Relaxed point defects in TiMn3N4 (Pm-3m)

Each is one defect in a periodic cell, named by the atoms that it adds and removes. Nearby atoms may have rearranged, and its site needn't be the most stable one. Unless it was free, the lattice is the bulk crystal's, which may come from another functional.

One N vacancy (Mn27N35Ti9, net moment 32.6 μB), relaxed in r2SCAN:
71
Lattice="0 -4.2129 -8.3818 -8.4258 0 4.1909 -4.2129 8.4258 0" pbc="T T T"
N -2.104 -0.01 -8.372
Mn -4.235 -2.107 -6.288
N -2.153 -2.096 -6.285
N -4.226 -0.009 -6.285
Mn -2.113 -0.016 -6.284
N -6.316 2.109 -6.29
Mn -4.214 2.097 -6.285
Mn -6.329 4.213 -6.286
N -4.187 4.239 -6.286
N -8.398 -2.108 -4.165
Mn -6.319 -2.106 -4.223
N -4.247 -2.105 -4.162
Mn -2.106 -2.106 -4.191
Ti -8.419 -0.007 -4.184
N -6.32 -0.022 -4.164
Ti -4.222 -0.002 -4.182
N -2.106 -0.007 -4.192
Mn -10.53 2.101 -4.166
N -8.427 2.107 -4.182
Mn -6.321 2.114 -4.186
N -4.213 2.106 -4.191
Mn -2.105 2.099 -4.196
Ti -12.63 4.218 -4.18
N -10.532 4.238 -4.157
Ti -8.432 4.218 -4.183
N -6.32 4.22 -4.19
Ti -4.203 4.215 -4.2
Mn -8.444 -2.107 -2.096
N -8.398 -0.039 -2.096
Mn -6.321 0.021 -2.097
N -4.239 -0.026 -2.096
Mn -2.097 0 -2.095
N -10.526 2.059 -2.099
Mn -8.426 2.106 -2.095
Mn -4.212 2.116 -2.097
N -2.11 2.104 -2.092
N -6.326 2.154 -2.091
Mn -10.531 4.192 -2.094
Mn -6.313 4.229 -2.098
N -4.2 4.222 -2.097
N -8.454 4.252 -2.095
Mn -8.407 6.32 -2.095
N -6.273 6.309 -2.097
Mn -4.191 6.32 -2.094
N -8.392 -2.108 -0.029
Ti -8.42 -0.006 -0.008
N -6.319 -0.025 -0.034
Ti -4.222 -0.005 -0.011
N -2.106 0 0
N -8.424 2.106 -0.009
Mn -6.322 2.112 -0.025
N -4.223 2.104 -0.009
Mn -2.112 2.103 0.007
N -10.531 4.235 -0.027
Ti -8.433 4.22 -0.007
N -6.322 4.223 -0.01
Ti -4.213 4.213 0
Mn -10.532 6.319 0.033
N -8.454 6.321 -0.026
Mn -6.314 6.323 -0.007
N -4.203 6.321 0.009
N -8.414 -0.002 2.094
Mn -6.319 0 2.095
N -4.225 0.002 2.097
Mn -8.419 2.105 2.092
N -6.308 2.103 2.08
Mn -10.531 4.212 2.099
N -8.426 4.213 2.095
Mn -6.321 4.214 2.092
N -10.544 6.323 2.111
Mn -8.433 6.321 2.099
